Relaxed crystal structures

HfV4O6 (Pnma), relaxed in HSE06:
{"group": "Pnma", "cell": {"a": 10.149, "b": 8.926, "c": 5.289}, "sites": [["V", "8d", 0.3842, 0.5733, 0.918], ["Hf", "4c", 0.1407, 0.25, 0.9146], ["V", "8d", 0.1265, 0.5928, 0.925], ["O", "4c", 0.2363, 0.25, 0.5724], ["O", "8d", 0.2556, 0.5795, 0.5939], ["O", "4c", 0.0102, 0.25, 0.2274], ["O", "8d", 0.987, 0.5808, 0.2327]]}

Sc2V3O6 (Pnma), relaxed in r2SCAN+U:
{"group": "Pnma", "cell": {"a": 10.385, "b": 8.935, "c": 5.238}, "sites": [["Sc", "8d", 0.3791, 0.5749, 0.9133], ["V", "4c", 0.14, 0.25, 0.9098], ["V", "8d", 0.1192, 0.5953, 0.9233], ["O", "4c", 0.2405, 0.25, 0.5562], ["O", "8d", 0.2548, 0.5702, 0.5956], ["O", "4c", 0.0154, 0.25, 0.233], ["O", "8d", 0.9899, 0.5768, 0.2459]]}

Mn2HfV2O6 (Pnma), relaxed in r2SCAN+U:
{"group": "Pnma", "cell": {"a": 10.215, "b": 9.134, "c": 5.359}, "sites": [["Mn", "8d", 0.3878, 0.5704, 0.9084], ["Hf", "4c", 0.1481, 0.25, 0.9106], ["V", "8d", 0.1248, 0.5934, 0.9233], ["O", "4c", 0.2434, 0.25, 0.577], ["O", "8d", 0.2547, 0.5804, 0.5892], ["O", "4c", 0.0121, 0.25, 0.2147], ["O", "8d", 0.983, 0.5834, 0.2269]]}

ZrO2 (P21/c), relaxed in r2SCAN+U:
{"group": "P2_1/c", "cell": {"a": 5.154, "b": 5.226, "c": 5.331, "beta": 99.41}, "sites": [["Zr", "4e", 0.2761, 0.0421, 0.2097], ["O", "4e", 0.069, 0.3331, 0.3445], ["O", "4e", 0.4496, 0.7573, 0.4779]]}

HfV4O6 (C2), relaxed in r2SCAN+U:
{"group": "C2", "cell": {"a": 5.33, "b": 9.132, "c": 5.239, "beta": 108.99}, "sites": [["Hf", "2a", 0, 0.167, 0], ["V", "2a", 0, 0.5067, 0], ["V", "2b", 0, 0.9874, 0.5], ["V", "2b", 0, 0.3415, 0.5], ["V", "2b", 0, 0.6821, 0.5], ["O", "4c", 0.26, 0.0158, 0.2593], ["O", "4c", 0.2305, 0.3342, 0.2427], ["O", "4c", 0.2716, 0.6608, 0.2618]]}

HfV4O6 (P-31m), relaxed in r2SCAN+U:
{"group": "P-31m", "cell": {"a": 5.166, "c": 5.157}, "sites": [["Hf", "1a", 0, 0, 0], ["V", "2c", "1/3", "2/3", 0], ["V", "2d", "1/3", "2/3", 0.5], ["O", "6k", 0.3357, 0, 0.2376]]}

HfV4O6 (C2/m), relaxed in r2SCAN+U:
{"group": "C2/m", "cell": {"a": 5.392, "b": 8.948, "c": 5.327, "beta": 108.95}, "sites": [["Hf", "2a", 0, 0, 0], ["V", "4g", 0, 0.3438, 0], ["V", "4h", 0, 0.1759, 0.5], ["O", "4i", 0.771, 0, 0.2497], ["O", "8j", 0.2318, 0.172, 0.2312]]}
